Relaxed structures: LaMg on amorphous Al2O3

The learned potential PET-MAD made the oxide and the electrode by melting and quenching. DFT then relaxed the atoms toward forces of 0.1 eV/Å.

A periodic stack of oxide and electrode (Al58La20Mg20O87), relaxed in r2SCAN:
185
Lattice="10.5 0 0 0 10.5 0 0 0 28.0192" pbc="T T T"
Al 2.737 9.174 0.022
O 8.514 2.351 0.145
Al 2.043 6.188 0.199
Al 1.151 2.931 0.41
O 0.367 6.648 0.376
O 8.607 5.759 0.528
O 8.419 8.287 0.462
Al 4.291 1.206 0.61
O 2.923 2.346 0.581
Al 8.129 10.11 0.595
O 5.971 6.658 0.654
O 0.645 1.269 1.13
O 10.19 3.824 1.185
Al 4.664 5.688 1.405
Al 7.119 7.67 1.526
O 2.015 9.02 1.535
Al 9.995 5.554 1.742
O 3.041 6.227 1.752
O 6.735 9.349 1.814
O 8.821 0.56 1.93
Al 8.862 2.386 1.923
O 5.204 1.136 2.125
O 7.37 3.222 2.566
Al 0.027 0.625 2.717
O 5.296 4.814 2.751
O 0.645 6.091 2.994
Al 5.968 10.256 3.043
O 6.882 6.886 3.106
Al 5.964 2.342 3.234
Al 7.137 4.968 3.232
O 8.889 5.345 3.248
Al 1.622 9.152 3.175
O 9.965 2.198 3.408
Al 2.33 6.26 3.391
O 10.317 9.421 3.42
O 1.754 0.415 3.557
O 6.734 0.949 4.121
O 2.239 7.856 4.207
O 5.27 9.118 4.24
O 4.669 2.805 4.292
O 2.754 4.841 4.318
Al 10.094 5.92 4.445
Al 4.589 4.608 4.536
Al 5.991 7.476 4.49
O 6.606 4.552 4.871
Al 10.121 2.822 5.04
O 4.7 6.408 4.989
Al 9.974 9.137 5.143
Al 1.886 0.654 5.3
O 0.173 4.499 5.325
O 10.238 7.402 5.411
O 3.638 0.72 5.729
Al 7.339 0.979 5.82
O 8.547 2.471 5.828
O 0.881 1.937 5.888
O 1.065 9.657 5.851
Al 4.635 9.755 5.87
O 8.595 9.973 5.904
Al 4.457 2.343 6.021
O 6.952 7.512 5.959
Al 2.077 4.514 6.093
Al 1.766 8.002 6.1
Al 7.26 3.671 6.235
O 4.016 4.085 6.348
O 6.177 2.277 6.51
O 2.296 6.295 6.534
O 3.622 8.477 6.508
Al 4.024 6.733 6.612
O 6.197 10.16 6.597
Al 7.469 8.97 6.886
O 7.539 4.897 7.435
Al 6.86 6.501 7.513
O 5.134 6.369 7.897
O 7.604 7.931 8.288
La 0.564 2.42 8.382
La 0.847 6.066 8.874
La 4.137 3.845 9.002
Mg 8.153 4.389 9.289
La 1.502 9.358 9.724
Mg 4.881 0.165 10.29
La 4.627 7.235 10.262
Mg 7.7 1.548 10.596
La 7.854 8.236 10.65
Mg 2.237 1.716 11.201
La 10.087 3.798 11.719
Mg 6.457 4.636 11.777
Mg 0.281 7.343 12.135
La 2.611 5.029 12.157
Mg 4.745 2.108 12.655
La 9.911 0.169 13.039
La 3.063 9.218 12.957
Mg 6.399 9.964 13.133
Mg 5.727 6.99 13.584
La 7.948 2.381 14.034
Mg 8.568 7.531 14.152
Mg 1.551 2.354 14.406
Mg 0.237 5.458 14.842
La 4.338 4.203 15.244
Mg 7.587 9.761 15.935
La 3.478 7.065 15.986
La 0.595 9.077 15.987
La 3.974 0.288 16.2
Mg 9.984 2.027 16.585
La 7.215 5.527 16.729
Mg 6.732 2.079 17.116
Mg 1.292 4.505 17.325
Mg 5.956 8.492 18.121
La 9.458 7.248 18.179
Mg 1.642 1.408 18.716
La 4.388 4.004 18.915
Mg 2.368 8.525 18.922
La 8.727 0.042 19.156
La 8.949 3.812 19.468
Mg 5.091 0.947 19.607
Al 6.563 6.127 20.149
O 1.99 7.024 20.346
O 4.781 5.721 20.507
O 9.616 7.726 20.602
O 4.912 2.709 20.759
O 7.727 5.136 21.169
O 6.658 7.662 21.222
Al 3.333 6.316 21.255
Al 0.546 7.023 21.37
Al 8.324 8.127 21.748
Al 6.786 0.348 21.768
O 10.444 5.346 22.002
O 8.189 9.826 22.019
Al 5.413 2.966 22.385
O 3.826 7.582 22.395
Al 5.455 8.191 22.421
Al 8.725 5.288 22.586
O 2.519 5.452 22.616
O 5.302 9.948 22.682
O 6.845 1.881 22.777
O 0.985 7.846 22.872
O 8.807 7.055 23.162
O 5.645 4.38 23.35
Al 1.018 4.907 23.369
O 4.223 2.069 23.521
Al 4.134 0.227 23.74
O 8.771 3.92 23.655
Al 2.511 7.059 23.68
O 6.173 7.39 23.807
Al 7.852 2.518 24.098
O 1.075 3.289 24.139
O 2.363 0.596 24.206
Al 2.567 2.382 24.306
Al 5.477 5.788 24.279
Al 10.191 7.504 24.304
O 0.935 6.195 24.617
O 3.857 6.242 24.847
O 2.846 8.552 24.806
O 10.396 9.319 24.802
O 9.182 1.517 24.88
Al 1.593 9.757 25.089
O 4.877 0.39 25.339
Al 7.118 7.714 25.329
Al 10.28 2.923 25.43
O 7.412 9.52 25.391
Al 5.004 2.159 25.476
O 6.734 2.448 25.488
Al 8.999 10.283 25.474
O 3.462 3.056 25.678
O 6.519 5.972 25.739
O 8.946 7.333 25.834
Al 3.903 7.61 25.915
O 9.607 4.231 26.286
O 5.488 8.245 26.298
Al 5.824 9.953 26.514
O 0.741 2.137 26.752
O 1.637 9.989 26.871
O 9.4 10.341 27.218
Al 6.93 2.262 27.332
Al 6.152 5.468 27.334
O 5.077 2.271 27.391
Al 3.506 3.553 27.398
O 2.923 7.503 27.371
Al 9.351 7.085 27.545
O 6.835 0.423 27.608
Al 0.422 0.588 27.558
O 6.999 4.038 27.616
Al 8.79 4.102 27.768
O 1.972 4.469 27.79
O 4.5 4.949 27.798
O 4.223 10.107 27.899

A periodic stack of oxide and electrode (Al58La20Mg20O87), relaxed in r2SCAN:
185
Lattice="10.5 0 0 0 10.5 0 0 0 27.7473" pbc="T T T"
O 4.949 0.965 0.182
O 2.33 1.795 0.235
O 7.225 2.566 0.395
O 2.38 9.82 0.523
O 6.815 7.587 0.745
Al 8.249 1.192 0.81
Al 2.109 8.014 0.956
Al 10.469 10.049 1.105
O 5.177 3.653 1.295
Al 6.972 4.195 1.315
O 4.038 7.856 1.258
O 0.224 3.167 1.361
Al 1.346 4.684 1.459
Al 2.554 0.779 1.617
O 0.456 8.42 1.763
O 1.968 6.491 2.023
O 8.973 0.286 2.16
O 10.313 5.349 2.235
O 0.991 0.506 2.342
O 6.578 5.57 2.509
Al 7.215 7.197 2.495
O 2.624 4.19 2.632
Al 4.134 3.331 2.691
O 7.913 3.595 2.688
Al 9.672 3.757 2.674
Al 0.169 6.995 2.803
O 3.687 1.536 2.881
Al 4.37 7.974 2.983
O 8.805 7.265 3.33
O 6.114 8.321 3.349
Al 10.141 0.778 3.445
Al 2.491 5.605 3.758
O 9.946 2.474 3.91
O 3.618 9.334 3.864
Al 6.801 4.402 4.019
O 4.024 6.56 4.016
O 5.017 3.855 4.161
Al 4.133 0.535 4.269
O 1.109 6.627 4.339
O 10.156 10.166 4.711
O 5.874 0.426 4.759
O 9.288 4.894 4.784
Al 6.293 9.197 4.927
Al 8.637 6.497 4.986
O 6.866 6.023 5.058
O 7.396 3.115 5.211
O 2.425 4.359 5.164
Al 9.166 3.245 5.319
Al 5.178 6.501 5.438
O 3.299 0.316 5.837
O 5.011 8.264 5.845
Al 3.331 9.018 5.751
Al 6.55 1.756 5.947
Al 4.011 3.841 5.93
O 7.674 8.994 5.903
Al 9.421 9.291 5.936
O 9.749 7.501 6
Al 0.918 6.87 6.083
O 4.941 2.347 6.366
Al 1.323 3.834 6.543
O 2.159 8.033 6.533
O 10.301 2.807 6.591
O 4.518 5.412 6.612
O 7.8 1.204 7.024
O 0.966 5.46 7.149
O 2.732 2.995 7.228
Al 3.676 1.373 7.322
O 9.734 10.088 7.495
Al 9.452 1.538 7.848
La 7.411 9.533 8.388
La 3.699 6.521 8.695
Mg 0.317 5.539 9.085
La 0.815 9.518 9.147
Mg 4.203 10.06 9.398
Mg 7.249 5.288 9.69
La 2.429 2.432 9.955
Mg 6.115 2.042 10.109
Mg 9.334 7.339 10.802
La 9.434 2.772 10.953
La 2.498 7.91 11.164
Mg 8.511 10.116 11.934
La 4.844 4.514 12.091
La 6.155 7.587 12.064
Mg 1.298 0.376 12.293
Mg 4.43 0.198 12.443
La 1.172 5.07 12.387
La 8.427 5.099 13.314
Mg 10.308 8.205 13.612
La 6.789 1.955 14.137
Mg 3.434 6.793 14.171
La 3.138 2.72 14.333
La 10.241 1.809 14.725
La 6.554 8.907 15.09
Mg 5.746 5.106 15.304
La 2.433 9.846 15.371
Mg 9.819 9.081 16.42
La 0.706 5.864 16.5
Mg 8.314 3.776 16.603
Mg 4.156 6.831 17.069
Mg 7.768 6.53 17.189
Mg 4.966 0.604 17.26
Mg 1.944 2.639 17.616
La 8.248 0.924 18.419
Mg 2.446 8.872 18.707
La 5.37 3.689 18.867
Mg 9.469 4.521 19.428
Mg 2.303 5.719 19.398
Al 3.439 0.823 19.55
La 6.019 8.366 19.552
La 9.95 7.945 19.734
O 8.092 9.502 19.862
O 2.039 10.33 20.264
O 4.316 1.625 20.948
O 7.368 1.204 20.96
O 9.85 1.072 21.1
Al 8.65 2.52 21.271
O 4.753 4.168 21.253
Al 1.064 0.677 21.448
O 9.84 3.9 21.374
O 5.365 9.683 21.448
Al 8.6 10.276 21.394
O 1.842 2.284 21.459
Al 5.762 0.877 21.628
Al 8.031 6.585 21.741
O 5.194 7.035 21.72
Al 3.512 2.973 21.818
O 9.842 8.965 21.891
Al 0.89 3.633 22.082
O 2.351 4.605 22.332
Al 5.433 5.402 22.269
O 7.185 5.133 22.438
Al 4.704 8.496 22.525
O 8.28 2.604 23.11
O 8.039 10.201 23.071
O 1.036 0.247 23.256
O 5.901 1.466 23.258
O 7.962 7.454 23.337
O 3.175 8.812 23.352
Al 8.147 4.269 23.642
Al 9.149 8.802 23.578
O 3.748 2.88 23.653
O 0.63 3.001 23.756
Al 3.206 4.545 23.87
Al 7.593 1.152 24.035
O 4.794 5.354 23.999
Al 1.62 9.241 24.017
O 5.481 8.701 24.114
Al 0.337 1.404 24.448
O 9.55 5.042 24.416
O 0.188 8.307 24.509
Al 4.962 1.972 24.718
Al 6.955 7.992 24.695
O 9.231 0.912 24.994
Al 0.5 4.249 24.971
O 2.069 5.115 25.089
Al 4.068 9.362 25.053
O 7.295 4.392 25.203
O 3.992 0.642 25.425
O 8.252 8.97 25.351
O 6.521 1.127 25.529
Al 5.643 5.096 25.627
O 2.338 9.416 25.631
O 1.245 1.475 25.912
O 6.592 6.789 25.954
O 5.039 3.373 26.072
Al 8.794 4.764 26.208
Al 0.168 7.813 26.282
O 10.177 3.649 26.421
Al 8.973 10.306 26.391
O 9.401 6.571 26.598
O 5.081 9.004 26.595
Al 2.555 0.477 26.656
Al 2.615 5.718 26.719
O 4.373 6.077 26.771
Al 5.963 0.057 26.859
O 1.69 7.215 27.078
O 10.171 9.23 27.191
Al 7.805 6.821 27.275
Al 0.652 2.453 27.494
Al 5.451 2.581 27.646
O 1.941 4.455 27.617
Al 5.13 7.546 27.604
O 7.585 10.374 27.555
O 9.844 1.089 27.705
O 7.738 5.096 27.712

A periodic stack of oxide and electrode (Al58La20Mg20O87), relaxed in r2SCAN:
185
Lattice="10.5 0 0 0 10.5 0 0 0 27.9503" pbc="T T T"
O 8.595 8.297 0.038
O 6.515 0.081 0.219
O 0.987 1.099 0.358
O 5.99 7.426 0.506
O 8.612 2.132 0.604
Al 6.767 5.872 0.643
Al 6.951 8.873 0.658
Al 9.699 7.108 0.781
Al 2.654 1.265 1.069
O 5.264 4.983 1.314
Al 3.787 6.117 1.25
Al 10.183 1.823 1.361
Al 2.184 8.72 1.438
Al 7.456 0.961 1.614
O 8.277 6.278 1.686
O 0.718 7.661 1.688
O 3.333 2.65 1.905
O 6.265 2.162 2.095
Al 5.022 3.337 2.227
O 2.502 5.246 2.242
O 3.498 7.708 2.208
O 2.403 10.351 2.215
O 7.244 9.553 2.295
O 9.227 0.751 2.435
O 0.547 2.934 2.451
Al 1.324 6.389 2.903
Al 2.476 3.518 3.227
O 10.331 5.56 3.184
Al 8.643 5.966 3.371
O 4.313 3.991 3.746
Al 10.265 3.774 3.861
Al 7.223 8.949 3.925
Al 2.237 0.171 3.96
Al 3.815 7.854 4.01
Al 9.531 0.631 4.124
O 8.468 4.41 4.25
O 1.898 7.332 4.28
O 8.287 7.45 4.306
O 5.677 8.183 4.345
O 2.726 1.79 4.38
O 1.409 4.148 4.591
O 3.418 9.523 4.646
O 0.569 10.264 4.587
O 9.912 2.215 4.815
O 7.949 10.484 4.785
O 4.111 6.513 5.249
Al 4.595 4.788 5.27
O 5.586 1.932 5.359
Al 3.906 2.021 5.715
Al 7.002 1.153 5.902
Al 7.784 4.387 5.926
O 6.215 5.281 5.85
Al 5.662 7.24 5.932
Al 1.405 7.321 5.97
Al 8.65 7.265 6.088
O 10.222 8.034 6.226
O 3.519 3.727 6.275
Al 1.79 4.229 6.319
Al 0.388 9.705 6.315
Al 3.556 9.598 6.423
Al 9.845 2.171 6.604
O 8.038 2.638 6.555
O 8.836 5.619 6.679
O 7.161 7.93 6.701
O 1.953 8.889 6.728
O 3.52 0.764 6.942
O 1.525 5.873 6.898
O 4.784 8.5 7.049
O 10.101 0.501 7.127
O 0.583 3.274 7.195
O 6.764 0.212 7.348
Al 6.419 9.072 7.984
La 10.309 5.809 8.733
La 7.386 1.699 9.185
Mg 0.773 2.703 9.188
La 3.602 0.835 9.411
La 3.888 7.411 9.48
La 6.296 5.582 9.999
La 10.094 10.05 10.021
Mg 2.918 4.246 10.719
Mg 6.448 9.177 10.806
Mg 9.069 3.722 10.961
Mg 5.461 2.63 11.717
Mg 1.469 7.753 11.702
Mg 8.887 7.116 11.778
La 0.856 1.638 12.228
Mg 7.984 1.063 12.457
La 4.842 6.526 12.817
Mg 0.723 5.099 12.93
La 3.645 10.036 12.979
Mg 3.436 3.282 13.635
La 7.46 4.562 13.572
Mg 10.405 9.302 13.744
Mg 7.34 8.864 13.769
La 5.686 1.23 15.202
Mg 9.275 1.181 15.282
La 9.334 6.699 15.717
La 1.984 7.11 15.741
Mg 4.88 4.492 15.935
La 1.345 3.761 16.044
La 5.47 7.645 16.225
La 1.947 0.254 16.347
Mg 8.306 3.551 16.653
La 8.144 8.983 17.162
Mg 3.913 2.598 17.992
Mg 6.978 1.354 18.202
Mg 10.382 5.262 18.536
La 3.941 9.759 18.618
Mg 0.541 8.247 18.706
La 0.146 1.587 18.764
Mg 3.139 6.084 18.791
La 6.684 5.491 18.871
Al 8.448 9.945 20.351
O 10.045 0.203 20.706
Al 8.155 2.279 20.669
O 0.347 8.188 20.76
O 2.704 9.545 20.825
O 3.294 6.448 20.887
O 6.855 3.563 20.985
O 4.707 1.258 21.105
O 6.923 6.099 21.143
O 1.384 2.011 21.177
O 7.367 0.679 21.289
O 5.308 8.765 21.261
Al 0.965 9.798 21.262
O 3.714 3.534 21.402
Al 3.554 8.121 21.479
Al 3.049 1.828 21.596
Al 5.367 2.902 21.562
O 8.207 8.566 21.718
Al 5.793 10.48 21.731
O 9.172 3.306 21.827
Al 6.653 7.675 21.828
Al 9.695 7.615 21.915
Al 3.039 5.075 21.982
Al 7.877 4.768 22.073
Al 0.394 3.05 22.196
O 9.281 5.917 22.307
O 1.305 4.68 22.425
O 1.083 9.968 23.036
O 3.217 7.916 23.206
O 3.121 1.338 23.331
O 5.589 2.749 23.288
O 4.057 5.327 23.408
Al 0.207 5.737 23.373
O 0.329 7.486 23.356
O 5.536 10.436 23.437
O 6.133 7.491 23.549
O 7.125 4.842 23.713
O 0.533 2.359 23.828
Al 1.665 8.464 24.022
Al 1.614 0.802 24.117
Al 4.725 1.465 24.216
Al 5.261 4.237 24.343
Al 4.431 6.919 24.252
Al 6.995 6.34 24.675
O 0.067 5.026 24.94
Al 5.72 9.482 24.955
O 4.187 3.002 25.229
O 2.123 9.72 25.275
Al 0.452 3.241 25.417
O 5.46 5.755 25.367
O 1.991 7.127 25.441
O 8.5 6.796 25.52
O 4.499 8.259 25.512
O 7.25 9.167 25.631
O 5.018 0.458 25.689
O 1.552 1.585 25.848
Al 8.749 8.607 26.199
O 10.161 9.618 26.246
O 9.426 3.439 26.311
Al 9.266 5.32 26.291
Al 2.97 2.654 26.397
Al 2.993 8.26 26.422
O 1.851 4.049 26.474
Al 1.64 5.849 26.673
Al 1.118 10.419 26.749
O 6.453 2.571 26.811
Al 5.52 1.193 27.184
Al 7.967 3.15 27.281
O 7.78 4.96 27.421
O 10.466 6.104 27.431
O 3.732 1.576 27.626
O 2.959 6.605 27.686
O 2.29 9.279 27.726

A periodic stack of oxide and electrode (Al58La20Mg20O87), relaxed in r2SCAN:
185
Lattice="10.5 0 0 0 10.5 0 0 0 27.7004" pbc="T T T"
O 8.967 5.828 0.028
Al 7.783 7.117 0.09
O 5.338 3.275 0.23
O 8.406 0.398 0.266
O 6.039 6.754 0.256
Al 5.191 5.2 0.459
O 4.738 0.704 0.746
O 3.413 5.393 0.864
O 4 8.498 0.903
Al 6.901 3.208 1.073
Al 2.388 7.54 1.109
Al 3.17 10.137 1.097
Al 0.981 2.04 1.218
O 0.819 6.239 1.346
O 7.585 8.201 1.489
Al 5.641 8.053 1.571
O 2.445 1.163 1.718
O 1.687 3.487 1.814
O 6.428 4.704 1.843
O 1.801 9.16 1.902
Al 8.556 0.726 1.981
O 7.089 1.78 2.118
Al 5.593 0.82 2.287
O 10.099 1.618 2.285
Al 2.258 5.118 2.362
O 5.693 9.603 2.67
Al 10.242 6.194 2.845
O 2.763 6.892 2.778
Al 2.996 2.467 2.888
O 8.474 6.189 2.996
O 5.439 6.941 3.024
Al 8.499 8.281 3.07
O 3.562 4.135 3.248
O 8.431 10.056 3.205
Al 6.768 5.717 3.255
O 10.245 7.918 3.301
O 4.606 1.677 3.453
Al 1.113 8.992 3.55
O 0.919 5.261 3.76
Al 0.198 1.518 3.949
Al 3.892 7.202 4.076
O 1.869 2.01 4.179
Al 6.202 9.244 4.35
O 0.37 10.339 4.471
O 7.478 8.046 4.575
O 6.043 4.909 4.727
Al 4.333 4.452 4.779
O 2.166 8.516 4.949
O 4.714 8.533 5.003
O 6.426 0.308 5.088
O 9.489 2.14 5.084
Al 5.15 1.621 5.248
O 3.36 5.87 5.205
Al 1.595 5.29 5.406
Al 7.926 1.237 5.602
O 4.096 3.021 5.745
O 6.766 2.568 5.764
O 3.69 0.623 5.903
Al 2.486 2.114 5.892
O 8.29 5.567 5.879
Al 3.503 9.391 5.943
O 1.513 3.688 6.088
Al 7.086 4.3 6.132
Al 10.483 0 6.229
Al 7.93 7.279 6.156
O 0.813 6.353 6.51
Al 10.457 2.899 6.634
Al 1.459 7.923 6.627
O 8.796 0.208 6.701
O 1.018 1.356 6.72
O 0.268 9.058 7.106
O 2.981 8.484 7.343
O 7.093 4.303 7.88
La 9.289 5.459 8.238
La 8.942 9.174 8.704
La 6.581 2.888 9.536
La 3.301 7.996 9.625
La 0.239 2.701 9.899
Mg 3.248 4.42 10.187
Mg 6.051 9.765 10.475
Mg 6.08 6.468 10.787
Mg 0.701 6.132 11.185
La 3.17 1.062 11.352
Mg 8.707 0.79 11.527
Mg 8.568 4.776 11.611
La 0.996 9.496 11.79
Mg 4.974 3.571 12.696
Mg 3.294 6.101 12.697
La 8.284 8.103 12.766
Mg 6.023 0.886 13.015
Mg 4.69 8.649 13.127
La 1.547 2.949 13.168
Mg 8.12 2.8 13.627
La 6.598 5.908 14.298
Mg 9.924 5.299 14.409
Mg 10.068 0.326 14.596
Mg 3.246 0.358 14.842
La 1.497 7.978 14.774
La 2.813 5.081 15.907
La 6.868 10.231 15.966
La 5.588 2.492 16.059
Mg 8.779 7.552 16.306
Mg 8.977 2.582 16.419
Mg 1.639 2.214 16.636
La 4.906 7.643 16.759
Mg 6.896 4.991 17.636
La 10.354 5.213 18.05
La 10.298 10.176 18.112
Mg 2.068 7.665 18.409
La 3.774 0.098 18.484
Mg 7.13 1.585 18.96
La 3.98 3.996 19.195
La 6.845 8.042 19.318
O 9.745 5.77 20.226
Al 10.145 7.552 20.254
O 0.176 0.353 20.454
O 8.085 1.733 20.847
Al 1.478 9.718 20.927
O 8.732 8.329 21.048
O 3.158 10.424 20.977
Al 4.003 1.598 21.235
O 1.115 7.943 21.279
Al 9.746 1.481 21.386
O 5.424 3.105 21.459
O 6.145 7.816 21.628
O 0.057 3.061 21.703
Al 9.756 4.747 21.651
Al 7.1 2.797 21.834
O 3.055 3.098 21.914
O 7.994 4.265 21.952
O 1.151 5.384 22.061
O 3.711 5.765 22.16
Al 2.221 6.891 22.28
Al 7.651 8.291 22.395
Al 1.55 3.723 22.471
Al 4.513 4.222 22.518
O 3.58 8.145 22.47
Al 4.978 7.012 22.711
O 1.558 10.105 22.763
Al 3.339 9.836 22.883
O 4.332 0.859 22.971
O 9.545 0.758 23.08
O 5.934 5.354 23.053
O 9.525 5.405 23.264
Al 7.756 5.401 23.426
O 6.863 1.926 23.451
O 7.801 7.169 23.722
O 7.264 9.536 23.657
Al 0.506 0.227 23.942
Al 7.961 0.622 23.877
Al 5.161 1.93 24.106
Al 0.478 5.678 24.146
O 1.614 7.051 24.067
O 4.686 3.613 24.207
O 1.41 4.095 24.207
O 5.34 7.126 24.593
O 3.287 9.31 24.758
O 1.249 1.502 24.941
Al 5.517 5.229 24.91
Al 6.807 8.123 24.93
O 7.326 4.907 25.205
Al 1.879 8.249 25.336
O 0.641 9.597 25.376
O 8.325 0.683 25.593
O 10.08 5.906 25.644
O 4.859 1.228 25.702
Al 1.073 3.182 25.681
O 9.76 3.175 25.77
Al 4.345 10.016 25.955
O 5.991 9.436 26.119
Al 1.351 0.428 26.343
Al 8.789 4.65 26.264
O 4.529 5.142 26.383
O 8.025 8.202 26.383
Al 7.643 9.922 26.705
Al 9.052 1.848 26.801
O 2.842 2.777 26.77
O 1.296 4.637 26.842
Al 3.001 4.538 27.048
O 1.697 7.479 26.999
O 2.851 10.36 27.029
Al 4.36 2.002 27.225
Al 0.354 6.125 27.248
O 0.329 1.435 27.394
O 8.144 3.2 27.563

A periodic stack of oxide and electrode (Al58La20Mg20O87), relaxed in r2SCAN:
185
Lattice="10.5 0 0 0 10.5 0 0 0 27.076" pbc="T T T"
O 7.692 8.576 0.2
Al 9.982 3.416 0.338
O 7.026 6.004 0.746
Al 0.137 6.491 0.794
O 9.091 1.954 0.919
O 1.274 3.305 0.995
O 1.844 6.55 0.986
O 6.497 3.433 1.115
O 4.039 4.725 1.132
O 4.393 1.738 1.159
Al 7.277 1.814 1.171
O 9.894 4.972 1.347
O 2.463 9.559 1.283
O 6.625 0.198 1.418
Al 4.884 10.359 1.475
Al 9.916 0.489 1.572
O 10.496 7.977 1.838
Al 4.885 3.279 1.861
O 5.515 8.573 1.936
Al 7.264 9.11 1.87
Al 2.877 5.678 2.086
O 0.881 1.108 2.226
Al 1.791 8.207 2.211
Al 7.03 6.064 2.534
O 8.833 9.943 2.659
Al 2.388 0.289 2.84
Al 1.376 2.871 2.788
O 7.801 7.632 2.832
O 3.131 7.254 2.922
O 7.543 1.966 2.955
Al 9.636 4.746 3.111
O 4.168 10.413 3.136
O 7.902 4.707 3.234
Al 4.777 7.712 3.313
Al 9.448 8.039 3.288
O 2.204 4.671 3.365
O 5.509 6.086 3.394
O 5.328 3.463 3.543
O 2.623 1.932 3.632
O 1.527 9.411 3.645
O 10.404 3.308 3.745
O 10.021 6.299 3.752
Al 7.099 3.323 4.077
Al 8.15 0.807 4.165
Al 5.026 10.302 4.732
O 9.859 0.64 4.822
Al 4.963 4.768 4.785
O 5.05 8.516 4.848
O 6.696 0.231 4.957
O 9.928 8.368 5.002
Al 0.493 9.781 5.067
O 8.203 2.423 5.2
Al 2.461 5.166 5.16
Al 2.916 2.151 5.373
Al 10.064 2.408 5.428
O 3.934 6.167 5.445
O 3.549 3.783 5.522
Al 10.14 6.637 5.486
O 6.493 4.354 5.563
O 3.868 0.674 5.801
O 1.284 2.302 6.017
O 1.083 5.776 6.008
Al 4.813 7.488 6.331
O 8.92 5.902 6.446
O 1.412 9.984 6.504
Al 7.309 5.279 6.882
O 6.189 6.683 7.101
Al 3.054 10.178 7.218
O 4.054 8.703 7.324
La 7.335 1.859 7.379
Mg 0.714 1.098 7.626
La 10.445 4.547 7.932
La 6.812 6.851 9.514
Mg 0.926 8.789 9.489
La 4.689 9.346 9.704
Mg 4.72 3.819 9.908
Mg 7.8 3.926 9.893
Mg 8.255 9.764 9.896
Mg 9.851 1.72 10.113
La 2.663 1.095 10.369
Mg 10.017 6.406 11.099
Mg 1.419 3.935 11.152
La 3.194 6.713 11.645
La 6.395 1.406 12
Mg 6.493 5.059 12.395
Mg 6.793 8.591 12.483
La 0.112 9.843 12.54
Mg 3.856 3.536 12.933
La 9.301 3.358 13.014
Mg 3.722 9.8 13.038
Mg 8.8 6.809 13.828
La 4.741 6.851 14.407
La 1.349 5.087 14.665
La 2.215 1.462 15.106
La 1.134 8.165 15.327
La 8.733 9.823 15.405
Mg 5.316 10.147 15.462
La 6.099 2.883 15.572
Mg 9.626 2.45 16.143
La 7.929 5.327 16.753
Mg 4.149 5.133 17.086
Mg 6.494 8.246 17.408
Mg 0.757 0.408 17.835
La 3.14 8.255 17.903
Mg 3.993 0.993 18.015
La 1.074 4.263 18.187
La 7.525 0.843 18.345
Mg 9.826 8.027 18.426
La 5.629 3.387 19.908
Al 9.066 5.008 20.011
Al 3.078 5.782 19.986
O 2.567 3.962 20.107
O 3.954 8.122 20.119
Al 5.402 9.206 20.292
O 7.317 4.946 20.503
O 7.981 2.175 20.606
O 9.693 8.419 20.578
O 6.576 7.717 20.73
O 7.026 10.121 20.667
O 10.367 3.719 20.792
O 4.617 5.449 20.87
O 1.942 6.938 21.061
Al 8.033 8.684 21.07
O 0.718 1.474 21.228
Al 6.198 6.097 21.179
Al 1.677 3.101 21.339
Al 9.566 2.125 21.499
O 9.691 5.947 21.533
Al 0.262 7.343 21.507
Al 7.177 1.036 21.726
Al 3.255 8.172 21.741
O 5.632 1.916 21.94
O 4.696 9.474 22.066
O 8.889 0.574 22.272
Al 1.597 0.598 22.445
O 2.743 1.963 22.42
O 2.054 9.38 22.373
Al 10.381 4.678 22.555
O 1.68 4.478 22.671
O 7.93 8.537 22.864
O 6.382 5.972 23.002
Al 4.326 2.246 23.057
O 9.804 3.047 23.075
O 3.512 7.034 23.174
O 4.471 4.001 23.396
Al 3.094 5.265 23.401
O 0.316 7.569 23.366
Al 5.209 10.062 23.639
O 6.863 0.287 23.699
Al 6.76 7.542 23.738
Al 8.626 10.097 23.712
Al 1.291 8.923 23.946
O 0.759 0.159 24.023
Al 6.114 4.478 23.955
O 7.379 3.231 24.086
O 9.71 5.277 24.173
O 4.523 1.079 24.414
O 5.396 8.476 24.439
Al 9.201 3.614 24.64
Al 9.519 7 24.626
Al 7.257 1.621 24.857
O 9.359 8.94 24.86
O 8.909 1.044 24.974
Al 3.858 7.428 24.968
O 3.101 5.673 25.151
O 7.626 6.946 25.155
O 2.498 8.688 25.292
Al 0.105 0.884 25.579
O 5.833 4.643 25.706
O 0.271 2.783 25.795
O 3.593 3.112 26.114
O 1.868 0.902 26.285
Al 4.654 1.553 26.323
O 8.625 3.963 26.325
O 6.448 1.716 26.363
Al 4.177 4.982 26.378
O 4.85 6.92 26.404
O 10.055 7.145 26.376
Al 1.968 2.643 26.577
Al 6.593 7.283 26.635
Al 9.3 8.772 26.594
Al 2.703 9.882 26.644
O 4.401 10.284 26.766
Al 7.079 4.474 26.939
O 10.163 10.227 27.045
